Relaxed point defects in Cs2Ca2SbBi (P21/m)

Each is one defect in a periodic cell, named by the atoms that it adds and removes. Nearby atoms may have rearranged, and its site needn't be the most stable one. Unless it was free, the lattice is the bulk crystal's, which may come from another functional.

One interstitial Cs atom (Bi8Ca16Cs17Sb8, charge +1), relaxed in r2SCAN+rVV10:
49
Lattice="9.6851 0 8.8547 9.8273 0 -8.921 0.0711 11.0601 -8.8879" pbc="T T T"
Bi 11.614 9.685 -14.431
Ca 8.438 9.663 -14.024
Ca 11.15 6.897 -12.684
Bi 8.003 6.893 -12.271
Cs 14.815 9.675 -12.094
Cs 4.98 9.69 -11.978
Cs 9.815 4.105 -10.232
Sb 13.146 6.894 -10.236
Cs 9.819 9.677 -10.228
Ca 6.245 6.904 -9.592
Ca 13.4 4.091 -8.387
Ca 13.4 9.697 -8.389
Ca 3.536 9.727 -8.291
Sb 6.665 3.996 -7.889
Cs 10.728 6.883 -7.883
Sb 16.478 9.683 -7.873
Sb 6.646 9.815 -7.898
Cs 9.761 1.392 -7.599
Cs 7.769 6.913 -6.486
Cs 4.398 6.907 -5.753
Cs 14.672 6.899 -5.794
Bi 11.581 9.646 -5.553
Bi 11.592 4.144 -5.54
Ca 8.434 3.96 -5.029
Ca 8.427 9.842 -5.034
Ca 11.184 1.34 -3.791
Ca 11.185 6.899 -3.724
Bi 7.973 1.313 -3.372
Cs 4.993 4.122 -3.187
Cs 14.666 4.114 -3.119
Bi 8.042 6.889 -3.099
Cs 9.816 4.093 -1.262
Cs 9.8 9.691 -1.273
Sb 12.831 1.341 -1.079
Sb 3.068 1.395 -1.052
Sb 12.829 6.899 -0.998
Ca 15.968 1.302 -0.678
Ca 6.209 1.443 -0.651
Ca 6.287 6.899 -0.503
Ca 13.233 4.078 0.561
Sb 6.653 4.119 1.046
Cs 9.699 1.353 1.271
Cs 9.671 6.904 1.264
Cs 14.523 1.348 3.067
Cs 4.787 1.399 3.107
Bi 11.47 4.117 3.339
Ca 8.298 4.124 3.748
Ca 11.109 1.401 5.093
Bi 7.903 1.417 5.522

One interstitial Ca atom (Bi8Ca17Cs16Sb8, charge +2), relaxed in r2SCAN+rVV10:
49
Lattice="9.6851 0 8.8547 9.8273 0 -8.921 0.0711 11.0601 -8.8879" pbc="T T T"
Bi 11.696 9.584 -14.484
Ca 8.434 9.668 -14.06
Ca 11.164 6.907 -12.515
Bi 7.985 6.898 -12.356
Cs 5.04 9.663 -12.027
Cs 14.77 9.668 -12.039
Cs 9.831 4.133 -10.214
Cs 9.83 9.67 -10.208
Sb 12.858 6.897 -9.907
Ca 6.359 6.906 -9.516
Ca 3.697 9.862 -8.389
Ca 13.3 4.115 -8.306
Ca 13.295 9.678 -8.307
Sb 6.78 4.12 -7.899
Sb 6.769 9.68 -7.885
Sb 16.427 9.69 -7.948
Cs 9.813 1.372 -7.613
Cs 9.823 6.899 -7.567
Ca 2.451 6.915 -6.954
Cs 14.579 6.899 -5.885
Cs 5.433 6.889 -5.668
Bi 11.64 4.119 -5.496
Bi 11.635 9.689 -5.497
Ca 8.462 4.087 -5.122
Ca 8.458 9.698 -5.121
Ca 11.203 1.365 -3.812
Ca 11.21 6.9 -3.805
Bi 8.011 1.339 -3.444
Bi 8.08 6.891 -3.299
Cs 14.73 4.146 -3.162
Cs 4.936 4.128 -3.112
Cs 9.846 4.104 -1.314
Cs 9.831 9.694 -1.338
Sb 12.871 1.308 -1.123
Sb 3.118 1.429 -1.095
Sb 12.852 6.903 -1.009
Ca 16.036 1.349 -0.716
Ca 6.279 1.396 -0.679
Ca 6.102 6.898 -0.712
Ca 13.385 3.944 0.467
Sb 6.601 4.115 0.968
Cs 9.031 6.916 1.109
Cs 9.718 1.374 1.291
Cs 14.611 1.367 3.038
Cs 4.861 1.376 3.086
Bi 11.56 4.234 3.275
Ca 8.299 4.14 3.707
Ca 11.138 1.388 5.068
Bi 7.947 1.401 5.436

One interstitial Ca atom (Bi8Ca17Cs16Sb8, charge +1, atomic moments summing to 0.3 μB), relaxed in r2SCAN+rVV10:
49
Lattice="9.6851 0 8.8547 9.8273 0 -8.921 0.0711 11.0601 -8.8879" pbc="T T T"
Bi 11.637 9.67 -14.558
Ca 8.445 9.668 -14.065
Ca 11.314 6.916 -12.538
Bi 8.04 6.901 -12.34
Cs 14.68 9.576 -12.092
Cs 5.05 9.655 -12.006
Cs 9.844 4.151 -10.244
Cs 9.833 9.654 -10.227
Sb 12.852 6.898 -9.811
Ca 6.33 6.901 -9.498
Ca 3.667 9.862 -8.381
Ca 13.306 4.118 -8.292
Ca 13.3 9.678 -8.296
Sb 6.769 4.083 -7.929
Sb 6.767 9.711 -7.915
Sb 16.432 9.679 -7.94
Cs 9.78 1.406 -7.65
Cs 9.803 6.898 -7.569
Ca 2.574 6.894 -6.79
Cs 14.596 6.9 -5.868
Cs 5.548 6.889 -5.752
Bi 11.634 4.133 -5.488
Bi 11.63 9.674 -5.491
Ca 8.446 4.097 -5.127
Ca 8.446 9.695 -5.125
Ca 11.184 1.361 -3.838
Ca 11.221 6.905 -3.773
Bi 7.995 1.354 -3.447
Bi 8.092 6.894 -3.278
Cs 4.854 4.221 -3.149
Cs 14.733 4.151 -3.145
Cs 9.846 4.102 -1.311
Cs 9.83 9.703 -1.323
Sb 12.859 1.296 -1.144
Sb 3.11 1.44 -1.11
Sb 12.825 6.9 -0.959
Ca 16.013 1.316 -0.733
Ca 6.259 1.427 -0.695
Ca 6.112 6.902 -0.685
Ca 13.356 3.939 0.474
Sb 6.611 4.127 0.978
Cs 9.132 6.915 1.133
Cs 9.696 1.355 1.254
Cs 4.857 1.371 3.098
Cs 14.599 1.372 3.054
Bi 11.514 4.14 3.235
Ca 8.312 4.144 3.71
Ca 11.12 1.381 5.05
Bi 7.93 1.39 5.437

Sb in place of one Cs atom (Bi8Ca16Cs15Sb9, charge +2), relaxed in r2SCAN+rVV10:
48
Lattice="9.6851 0 8.8547 9.8273 0 -8.921 0.0711 11.0601 -8.8879" pbc="T T T"
Bi 11.654 9.975 -14.64
Ca 8.403 9.874 -14.202
Ca 11.172 6.648 -12.537
Bi 8.046 6.971 -12.405
Cs 5.038 9.689 -12.008
Cs 14.767 9.703 -12.013
Cs 9.804 9.647 -10.245
Cs 9.724 3.967 -10.01
Sb 12.905 6.919 -9.971
Ca 6.315 6.906 -9.58
Ca 13.415 4.232 -8.397
Ca 3.656 9.576 -8.357
Ca 13.282 9.671 -8.333
Sb 6.62 4.207 -7.925
Sb 16.386 9.613 -7.946
Sb 6.737 9.655 -7.908
Cs 9.744 6.903 -7.581
Sb 10.962 1.383 -7.373
Cs 14.616 6.898 -5.864
Cs 4.878 6.915 -5.805
Bi 11.607 3.86 -5.745
Bi 11.604 9.702 -5.506
Ca 8.337 3.95 -5.318
Ca 8.375 9.677 -5.137
Ca 11.121 1.392 -3.676
Ca 11.102 7.146 -3.664
Bi 7.975 6.827 -3.516
Bi 7.899 1.38 -3.361
Cs 4.979 4.118 -3.116
Cs 14.699 4.119 -3.139
Cs 9.733 4.17 -1.343
Sb 12.863 1.374 -1.06
Sb 12.826 6.891 -1.081
Cs 9.662 9.821 -1.128
Sb 2.98 1.375 -0.789
Ca 6.252 6.913 -0.693
Ca 16.092 1.38 -0.572
Ca 6.312 1.375 -0.531
Ca 13.207 4.143 0.555
Sb 6.666 4.16 0.982
Cs 9.745 1.374 1.256
Cs 9.663 6.905 1.346
Cs 14.51 1.371 2.956
Cs 4.914 1.374 3.086
Bi 11.539 4.104 3.39
Ca 8.305 4.119 3.753
Ca 10.997 1.373 5.096
Bi 7.853 1.367 5.464

Sb in place of one Cs atom (Bi8Ca16Cs15Sb9, charge -2), loosely relaxed in r2SCAN+rVV10:
48
Lattice="9.6851 0 8.8547 9.8273 0 -8.921 0.0711 11.0601 -8.8879" pbc="T T T"
Bi 11.513 9.647 -14.42
Ca 8.363 9.683 -14.014
Ca 11.223 6.894 -12.703
Bi 7.996 6.85 -12.36
Cs 14.671 9.877 -12.052
Cs 4.978 9.679 -11.938
Cs 9.985 9.694 -10.404
Cs 9.978 4.213 -10.153
Sb 12.893 6.938 -9.938
Ca 6.196 6.712 -9.68
Sb 6.915 9.48 -8.406
Ca 13.306 9.713 -8.335
Ca 13.503 3.74 -7.995
Ca 3.684 10.004 -8.04
Sb 16.436 9.734 -7.896
Sb 6.68 4.157 -7.845
Cs 9.707 1.41 -7.626
Cs 9.802 6.961 -7.639
Cs 14.572 6.928 -5.884
Cs 4.904 7.116 -5.91
Bi 11.492 4.212 -5.516
Bi 11.566 9.723 -5.541
Ca 8.322 4.193 -5.128
Ca 8.309 9.847 -5.123
Ca 11.221 1.406 -3.895
Ca 11.136 6.969 -3.794
Bi 7.931 6.997 -3.466
Bi 7.97 1.419 -3.409
Cs 14.66 3.878 -3.425
Cs 4.9 4.231 -3.026
Cs 9.773 4.177 -1.381
Cs 9.864 9.672 -1.266
Sb 3.095 1.404 -1.116
Sb 12.784 6.915 -1.061
Sb 12.786 1.428 -1.032
Ca 6.181 7.032 -0.692
Ca 15.955 1.427 -0.604
Ca 6.265 1.438 -0.478
Ca 13.222 4.178 0.56
Sb 6.739 4.341 0.931
Cs 9.627 1.355 1.211
Cs 9.665 6.92 1.289
Sb 5.934 0.315 2.448
Cs 14.524 1.419 3.131
Bi 11.512 4.155 3.341
Ca 8.271 4.04 3.729
Ca 11.095 1.413 5.084
Bi 8.019 1.449 5.76

Sb in place of one Cs atom (Bi8Ca16Cs15Sb9, charge -4), loosely relaxed in r2SCAN+rVV10:
48
Lattice="9.6851 0 8.8547 9.8273 0 -8.921 0.0711 11.0601 -8.8879" pbc="T T T"
Bi 11.507 9.509 -14.439
Ca 8.366 9.635 -14.024
Ca 11.147 6.793 -12.735
Bi 7.947 6.72 -12.471
Cs 14.721 9.796 -12.034
Cs 4.968 9.661 -11.803
Cs 9.928 9.718 -10.503
Cs 10.07 4.213 -10.111
Sb 12.858 7.042 -10.033
Ca 6.246 6.761 -9.695
Sb 6.914 9.434 -8.253
Ca 13.289 9.698 -8.326
Sb 6.686 4.135 -7.873
Sb 16.435 9.693 -7.9
Cs 9.706 1.386 -7.598
Ca 13.684 3.426 -7.649
Cs 9.749 7.02 -7.621
Ca 3.93 10.371 -7.636
Cs 14.552 6.871 -5.958
Cs 4.792 6.94 -5.922
Bi 11.516 9.771 -5.56
Bi 11.442 4.319 -5.534
Ca 7.916 10.159 -5.3
Ca 8.301 4.179 -5.139
Ca 11.918 1.382 -4.24
Ca 11.08 7.037 -3.848
Bi 7.876 7.094 -3.593
Bi 8.008 1.376 -3.459
Cs 14.673 4.017 -3.159
Cs 4.904 4.172 -2.914
Cs 9.841 4.111 -1.603
Cs 9.987 9.587 -1.195
Sb 3.129 1.38 -1.056
Sb 12.832 1.382 -1.061
Sb 12.79 6.772 -1.143
Ca 6.174 7.066 -0.802
Ca 15.975 1.384 -0.582
Ca 6.285 1.38 -0.276
Ca 13.223 4.119 0.558
Sb 6.828 4.392 0.648
Cs 9.785 1.376 1.094
Cs 9.684 6.784 1.279
Sb 5.314 1.361 3.049
Cs 14.55 1.381 3.169
Bi 11.449 4.05 3.338
Ca 7.87 3.657 3.585
Ca 11.119 1.374 5.129
Bi 8.141 1.371 5.948

Sb in place of one Cs atom (Bi8Ca16Cs15Sb9, charge +1, atomic moments summing to 0.5 μB), relaxed in r2SCAN+rVV10:
48
Lattice="9.6851 0 8.8547 9.8273 0 -8.921 0.0711 11.0601 -8.8879" pbc="T T T"
Bi 11.678 9.792 -14.509
Ca 8.445 9.872 -14.216
Ca 11.169 6.757 -12.61
Bi 8.022 6.958 -12.382
Cs 5.023 9.683 -12.017
Cs 14.771 9.691 -12.003
Cs 9.808 9.645 -10.26
Cs 9.748 3.942 -10
Sb 12.886 6.897 -9.975
Ca 6.295 6.912 -9.573
Ca 13.392 4.205 -8.361
Ca 3.632 9.6 -8.317
Ca 13.272 9.661 -8.341
Sb 6.607 4.208 -7.922
Sb 16.371 9.612 -7.943
Sb 6.731 9.662 -7.906
Cs 9.73 6.912 -7.603
Sb 11.152 1.372 -7.295
Cs 14.609 6.899 -5.855
Cs 4.866 6.908 -5.802
Bi 11.615 4.027 -5.636
Bi 11.587 9.692 -5.525
Ca 8.372 3.945 -5.333
Ca 8.372 9.669 -5.13
Ca 11.144 1.387 -3.725
Ca 11.097 7.058 -3.726
Bi 7.951 6.842 -3.494
Bi 7.914 1.378 -3.366
Cs 4.962 4.126 -3.122
Cs 14.699 4.13 -3.122
Cs 9.733 4.171 -1.364
Sb 12.859 1.373 -1.068
Sb 12.809 6.912 -1.081
Cs 9.679 9.856 -1.116
Sb 3.018 1.371 -0.903
Ca 6.229 6.906 -0.685
Ca 6.287 1.374 -0.559
Ca 16.086 1.378 -0.572
Ca 13.196 4.149 0.55
Sb 6.661 4.151 0.983
Cs 9.727 1.378 1.248
Cs 9.656 6.904 1.308
Cs 14.511 1.373 2.972
Cs 4.883 1.373 3.104
Bi 11.524 4.122 3.374
Ca 8.304 4.133 3.761
Ca 11.009 1.375 5.07
Bi 7.851 1.371 5.456

Sb in place of one Cs atom (Bi8Ca16Cs15Sb9, charge -1, atomic moments summing to 0.5 μB), loosely relaxed in r2SCAN+rVV10:
48
Lattice="9.6851 0 8.8547 9.8273 0 -8.921 0.0711 11.0601 -8.8879" pbc="T T T"
Bi 11.571 9.657 -14.393
Ca 8.397 9.712 -14.011
Ca 11.242 6.894 -12.686
Bi 8.02 6.891 -12.334
Cs 5.004 9.734 -11.943
Cs 14.65 9.775 -11.926
Cs 9.99 9.707 -10.365
Cs 9.908 4.153 -10.238
Sb 12.895 6.889 -9.905
Ca 6.233 6.734 -9.659
Sb 6.941 9.553 -8.302
Ca 13.313 9.703 -8.314
Ca 13.404 3.998 -8.139
Ca 3.614 9.914 -8.121
Sb 6.714 4.141 -7.89
Sb 16.457 9.746 -7.917
Cs 9.814 6.918 -7.656
Cs 9.762 1.411 -7.579
Cs 4.908 7.079 -5.878
Cs 14.607 6.961 -5.84
Bi 11.507 4.222 -5.514
Bi 11.575 9.705 -5.541
Ca 8.344 9.666 -5.157
Ca 8.342 4.177 -5.13
Ca 11.235 1.422 -3.869
Ca 11.162 6.955 -3.779
Cs 14.647 3.889 -3.466
Bi 7.972 1.418 -3.371
Bi 7.946 6.951 -3.431
Cs 4.928 4.194 -3.06
Cs 9.779 4.176 -1.355
Cs 9.807 9.709 -1.319
Sb 3.045 1.421 -1.092
Sb 12.794 1.429 -1.015
Sb 12.819 6.975 -1.027
Ca 15.945 1.42 -0.657
Ca 6.203 7.007 -0.669
Ca 6.176 1.471 -0.396
Ca 13.243 4.19 0.554
Sb 6.705 4.328 0.951
Cs 9.642 1.382 1.235
Cs 9.687 6.954 1.281
Sb 5.804 0.211 2.605
Cs 14.543 1.422 3.086
Bi 11.526 4.169 3.338
Ca 8.291 4.144 3.681
Ca 11.108 1.403 5.035
Bi 7.904 1.404 5.471

Sb in place of one Cs atom (Bi8Ca16Cs15Sb9, charge -3, atomic moments summing to 0.4 μB), loosely relaxed in r2SCAN+rVV10:
48
Lattice="9.6851 0 8.8547 9.8273 0 -8.921 0.0711 11.0601 -8.8879" pbc="T T T"
Bi 11.488 9.666 -14.499
Ca 8.35 9.669 -14.047
Ca 11.162 6.927 -12.786
Bi 7.949 6.784 -12.48
Cs 14.656 9.993 -12.101
Cs 4.983 9.615 -11.977
Cs 9.907 9.694 -10.445
Cs 10.175 4.245 -10.144
Sb 12.864 7.204 -10.133
Ca 6.257 6.744 -9.697
Ca 13.282 9.786 -8.365
Sb 6.969 9.434 -8.291
Ca 3.806 9.977 -8.003
Sb 16.409 9.758 -7.896
Sb 6.693 4.174 -7.845
Cs 9.697 1.438 -7.67
Cs 9.822 6.973 -7.641
Ca 13.789 2.945 -7.42
Cs 14.491 6.842 -6.077
Cs 4.866 7.051 -5.822
Bi 11.54 9.741 -5.555
Bi 11.483 4.223 -5.495
Ca 8.199 9.948 -5.205
Ca 8.309 4.209 -5.123
Ca 11.258 1.402 -3.926
Ca 11.134 6.997 -3.8
Bi 7.932 7.045 -3.503
Bi 7.983 1.413 -3.437
Cs 14.68 3.933 -3.327
Cs 4.825 4.244 -2.821
Cs 9.78 4.203 -1.432
Cs 9.889 9.648 -1.227
Sb 3.135 1.313 -1.105
Sb 12.778 1.488 -1.033
Sb 12.8 6.921 -1.047
Ca 6.137 7.119 -0.773
Ca 15.956 1.448 -0.584
Ca 6.323 1.356 -0.522
Ca 13.229 4.205 0.583
Sb 6.712 4.367 0.781
Cs 9.664 1.372 1.16
Cs 9.61 6.881 1.288
Sb 5.817 0.7 2.583
Cs 14.52 1.451 3.175
Bi 11.478 4.125 3.355
Ca 8.145 3.88 3.64
Ca 11.104 1.387 5.109
Bi 8.088 1.45 5.875

Sb in place of one Ca atom (Bi8Ca15Cs16Sb9, charge -1), relaxed in r2SCAN+rVV10:
48
Lattice="9.6851 0 8.8547 9.8273 0 -8.921 0.0711 11.0601 -8.8879" pbc="T T T"
Bi 11.681 9.651 -14.387
Ca 8.405 9.734 -14.039
Ca 11.227 6.91 -12.648
Bi 8.034 6.926 -12.325
Cs 4.939 9.67 -11.995
Cs 14.728 9.805 -12.007
Cs 9.933 10.02 -10.541
Cs 9.846 4.129 -10.187
Sb 12.907 6.919 -9.934
Ca 6.316 6.924 -9.568
Ca 13.359 4.157 -8.306
Ca 13.323 9.622 -8.272
Ca 3.6 9.661 -8.264
Sb 6.742 4.186 -7.912
Sb 16.483 9.65 -7.949
Sb 6.768 9.66 -7.948
Cs 9.778 6.999 -7.681
Cs 9.826 1.39 -7.36
Cs 4.907 6.931 -5.777
Cs 14.659 6.892 -5.816
Bi 11.609 4.196 -5.514
Bi 11.578 9.673 -5.485
Ca 8.345 4.092 -5.146
Ca 8.374 9.644 -5.146
Sb 11.942 1.406 -3.78
Ca 11.157 6.926 -3.744
Bi 7.593 1.383 -3.534
Bi 7.971 6.892 -3.421
Cs 14.668 4.033 -3.14
Cs 4.874 4.151 -3.101
Cs 9.86 3.816 -1.615
Cs 9.773 9.706 -1.286
Sb 12.837 6.904 -1.031
Sb 3.006 1.379 -0.937
Sb 12.903 1.387 -0.829
Ca 6.182 1.379 -0.707
Ca 6.242 6.912 -0.683
Ca 16.081 1.39 -0.618
Ca 13.266 4.205 0.617
Sb 6.696 4.168 0.934
Cs 9.696 6.836 1.21
Cs 9.651 1.374 1.348
Cs 4.927 1.387 2.859
Cs 14.414 1.38 2.922
Bi 11.509 4.159 3.394
Ca 8.309 4.17 3.731
Ca 11.102 1.385 5.134
Bi 7.902 1.38 5.452

Sb in place of one Ca atom (Bi8Ca15Cs16Sb9, charge -3), loosely relaxed in r2SCAN+rVV10:
48
Lattice="9.6851 0 8.8547 9.8273 0 -8.921 0.0711 11.0601 -8.8879" pbc="T T T"
Bi 11.588 9.686 -14.567
Ca 8.443 9.534 -14.048
Ca 11.203 6.889 -12.806
Bi 8.049 6.817 -12.322
Cs 5.045 9.608 -12.143
Cs 15.365 10.374 -11.209
Cs 10.039 3.953 -10.562
Cs 9.816 9.544 -10.217
Sb 12.897 6.812 -10.081
Ca 6.288 6.655 -9.463
Ca 13.286 4.039 -8.407
Ca 3.562 9.528 -8.41
Ca 13.306 9.551 -8.39
Sb 6.69 9.592 -8.001
Cs 9.703 6.664 -7.77
Sb 16.42 9.311 -7.758
Cs 9.382 1.475 -7.524
Sb 6.442 4.922 -6.777
Cs 14.606 6.702 -5.754
Bi 11.634 9.513 -5.666
Bi 11.565 4.057 -5.578
Ca 8.443 9.536 -5.28
Cs 4.809 7.48 -5.146
Ca 8.503 4.199 -4.72
Ca 11.131 1.249 -3.794
Ca 11.205 6.891 -3.814
Bi 7.915 1.27 -3.458
Cs 14.662 3.811 -3.285
Cs 4.886 4.032 -3.296
Bi 8.093 6.988 -3.161
Cs 9.657 9.885 -1.274
Cs 9.882 4.037 -1.211
Sb 12.865 6.83 -1.191
Sb 3.048 1.271 -1.116
Sb 12.532 1.282 -1.022
Ca 6.187 1.29 -0.726
Ca 6.174 6.767 -0.612
Sb 16.438 3.481 -0.323
Ca 13.447 4.115 0.528
Sb 6.58 4.006 0.926
Cs 9.722 6.902 1.115
Cs 9.572 1.273 1.247
Cs 14.789 1.384 2.454
Cs 4.76 1.169 2.978
Bi 11.53 4.165 3.204
Ca 8.342 4.141 3.589
Ca 11.244 1.283 4.814
Bi 8.113 1.331 4.972

Sb in place of one Ca atom (Bi8Ca15Cs16Sb9, charge -5), loosely relaxed in r2SCAN+rVV10:
48
Lattice="9.6851 0 8.8547 9.8273 0 -8.921 0.0711 11.0601 -8.8879" pbc="T T T"
Bi 11.673 9.622 -14.473
Ca 8.574 9.404 -13.756
Ca 11.297 6.721 -12.673
Bi 8.157 6.687 -12.065
Cs 5.075 9.627 -12.117
Cs 14.918 10.07 -11.969
Cs 10.024 9.617 -10.17
Cs 9.147 3.547 -10.071
Sb 13.059 6.976 -10.095
Ca 6.337 6.927 -9.364
Ca 13.233 4.186 -8.489
Ca 3.47 9.63 -8.457
Ca 13.853 10.167 -8.483
Sb 6.628 9.747 -7.993
Cs 9.971 6.814 -7.835
Sb 16.573 9.057 -7.315
Sb 6.819 4.764 -7.244
Cs 9.103 1.413 -7.056
Bi 11.722 9.659 -5.759
Bi 11.614 4.206 -5.573
Cs 14.592 6.663 -5.586
Cs 4.826 7.173 -5.558
Ca 8.492 9.604 -5.361
Ca 8.511 4.411 -4.84
Ca 11.051 1.378 -3.982
Ca 11.226 7.107 -3.76
Bi 7.937 1.374 -3.337
Cs 5.015 4.187 -3.253
Bi 8.083 7.14 -3.164
Cs 14.845 3.735 -3.087
Sb 12.276 1.381 -1.302
Cs 9.963 4.179 -1.284
Sb 13.005 6.821 -1.188
Cs 9.097 10.282 -1.173
Sb 2.963 1.377 -1.124
Ca 6.127 1.381 -0.726
Ca 6.256 6.883 -0.49
Sb 15.84 1.368 -0.433
Ca 13.803 3.638 0.419
Sb 6.56 4.072 0.891
Cs 9.895 7.011 1.034
Cs 9.56 1.375 1.1
Cs 4.657 1.378 2.886
Cs 14.78 1.357 3.073
Bi 11.661 4.169 3.11
Ca 8.433 4.231 3.511
Bi 8.018 1.388 4.706
Ca 11.143 1.389 4.821

Sb in place of one Ca atom (Bi8Ca15Cs16Sb9, charge -2, atomic moments summing to 0.4 μB), loosely relaxed in r2SCAN+rVV10:
48
Lattice="9.6851 0 8.8547 9.8273 0 -8.921 0.0711 11.0601 -8.8879" pbc="T T T"
Bi 11.619 9.681 -14.481
Ca 8.455 9.52 -14.005
Ca 11.219 6.873 -12.732
Bi 8.042 6.796 -12.259
Cs 5.045 9.613 -12.095
Cs 15.341 10.282 -11.292
Cs 9.86 3.934 -10.378
Cs 9.878 9.587 -10.224
Sb 12.915 6.826 -10.046
Ca 6.241 6.643 -9.497
Ca 13.295 4.047 -8.409
Ca 3.552 9.566 -8.378
Ca 13.363 9.566 -8.373
Sb 6.698 9.565 -8.021
Sb 16.468 9.328 -7.771
Cs 9.781 6.788 -7.72
Cs 9.331 1.411 -7.521
Sb 6.556 4.749 -6.992
Cs 14.61 6.767 -5.822
Bi 11.655 9.564 -5.655
Bi 11.556 4.063 -5.619
Cs 4.816 7.346 -5.288
Ca 8.446 9.58 -5.307
Ca 8.523 4.155 -4.762
Ca 11.179 1.296 -3.807
Ca 11.2 6.9 -3.841
Cs 14.638 3.945 -3.451
Bi 7.967 1.27 -3.416
Cs 4.933 4.045 -3.282
Bi 8.06 6.97 -3.272
Cs 9.677 9.847 -1.329
Cs 9.836 4.087 -1.238
Sb 12.824 6.865 -1.171
Sb 3.042 1.291 -1.094
Sb 12.674 1.399 -0.996
Ca 6.196 1.289 -0.701
Ca 6.202 6.773 -0.631
Sb 16.136 3.121 -0.424
Ca 13.313 4.196 0.559
Sb 6.599 4.022 0.935
Cs 9.632 1.307 1.249
Cs 9.729 6.926 1.171
Cs 14.74 1.308 2.627
Cs 4.782 1.179 2.974
Bi 11.553 4.185 3.271
Ca 8.359 4.149 3.602
Ca 11.23 1.321 4.873
Bi 8.095 1.353 4.984

Sb in place of one Ca atom (Bi8Ca15Cs16Sb9, charge -4, atomic moments summing to 0.3 μB), loosely relaxed in r2SCAN+rVV10:
48
Lattice="9.6851 0 8.8547 9.8273 0 -8.921 0.0711 11.0601 -8.8879" pbc="T T T"
Bi 11.682 9.644 -14.471
Ca 8.582 9.426 -13.778
Ca 11.308 6.751 -12.665
Bi 8.162 6.708 -12.09
Cs 5.089 9.615 -12.101
Cs 14.92 10.005 -11.988
Cs 10.031 9.64 -10.183
Cs 9.185 3.59 -10.12
Sb 13.054 6.975 -10.062
Ca 6.363 6.948 -9.379
Ca 13.25 4.166 -8.47
Ca 3.49 9.649 -8.435
Ca 13.771 9.967 -8.41
Sb 6.658 9.753 -7.996
Cs 9.978 6.831 -7.804
Sb 6.826 4.732 -7.287
Sb 16.574 9.073 -7.347
Cs 8.937 1.403 -7.18
Bi 11.722 9.647 -5.72
Bi 11.62 4.178 -5.572
Cs 14.622 6.683 -5.624
Cs 4.846 7.165 -5.585
Ca 8.499 9.608 -5.359
Ca 8.516 4.386 -4.862
Ca 11.103 1.375 -3.974
Ca 11.239 7.074 -3.756
Bi 7.978 1.373 -3.358
Cs 5.025 4.197 -3.235
Bi 8.093 7.116 -3.19
Cs 14.841 3.809 -3.098
Sb 12.449 1.377 -1.265
Cs 9.965 4.152 -1.295
Sb 13.005 6.831 -1.156
Cs 9.113 10.243 -1.224
Sb 2.979 1.376 -1.127
Ca 6.155 1.382 -0.734
Sb 15.47 1.381 -0.461
Ca 6.277 6.866 -0.509
Ca 13.709 3.848 0.489
Sb 6.591 4.07 0.884
Cs 9.621 1.373 1.122
Cs 9.903 6.993 1.065
Cs 4.694 1.38 2.904
Cs 14.714 1.362 3.091
Bi 11.655 4.178 3.155
Ca 8.433 4.221 3.514
Bi 8.014 1.386 4.74
Ca 11.147 1.386 4.849

Bi in place of one Cs atom (Bi9Ca16Cs15Sb8, charge +2), relaxed in r2SCAN+rVV10:
48
Lattice="9.6851 0 8.8547 9.8273 0 -8.921 0.0711 11.0601 -8.8879" pbc="T T T"
Bi 11.652 9.933 -14.586
Ca 8.395 9.845 -14.177
Ca 11.187 6.743 -12.605
Bi 8.044 6.976 -12.409
Cs 5.015 9.706 -12
Cs 14.78 9.711 -12.022
Cs 9.805 9.654 -10.238
Cs 9.743 4.038 -10.106
Sb 12.903 6.93 -9.994
Ca 6.311 6.918 -9.589
Ca 13.398 4.241 -8.39
Ca 3.636 9.577 -8.342
Ca 13.298 9.679 -8.345
Sb 16.417 9.627 -7.962
Sb 6.656 4.206 -7.945
Sb 6.726 9.665 -7.915
Cs 9.747 6.905 -7.601
Bi 10.846 1.386 -7.362
Cs 14.628 6.918 -5.871
Cs 4.902 6.908 -5.811
Bi 11.61 3.905 -5.697
Bi 11.609 9.694 -5.516
Ca 8.335 3.984 -5.299
Ca 8.383 9.677 -5.16
Ca 11.127 1.394 -3.654
Ca 11.117 7.08 -3.717
Bi 7.977 6.838 -3.516
Bi 7.902 1.386 -3.371
Cs 4.958 4.119 -3.113
Cs 14.715 4.127 -3.144
Cs 9.733 4.174 -1.34
Cs 9.68 9.775 -1.211
Sb 12.881 1.383 -1.056
Sb 12.823 6.895 -1.095
Sb 2.964 1.38 -0.804
Ca 6.247 6.915 -0.704
Ca 16.117 1.387 -0.597
Ca 6.3 1.382 -0.539
Ca 13.224 4.151 0.548
Sb 6.654 4.164 0.973
Cs 9.75 1.381 1.255
Cs 9.66 6.916 1.316
Cs 14.527 1.379 2.94
Cs 4.899 1.379 3.083
Bi 11.543 4.129 3.38
Ca 8.313 4.134 3.727
Ca 11.009 1.381 5.077
Bi 7.863 1.375 5.435
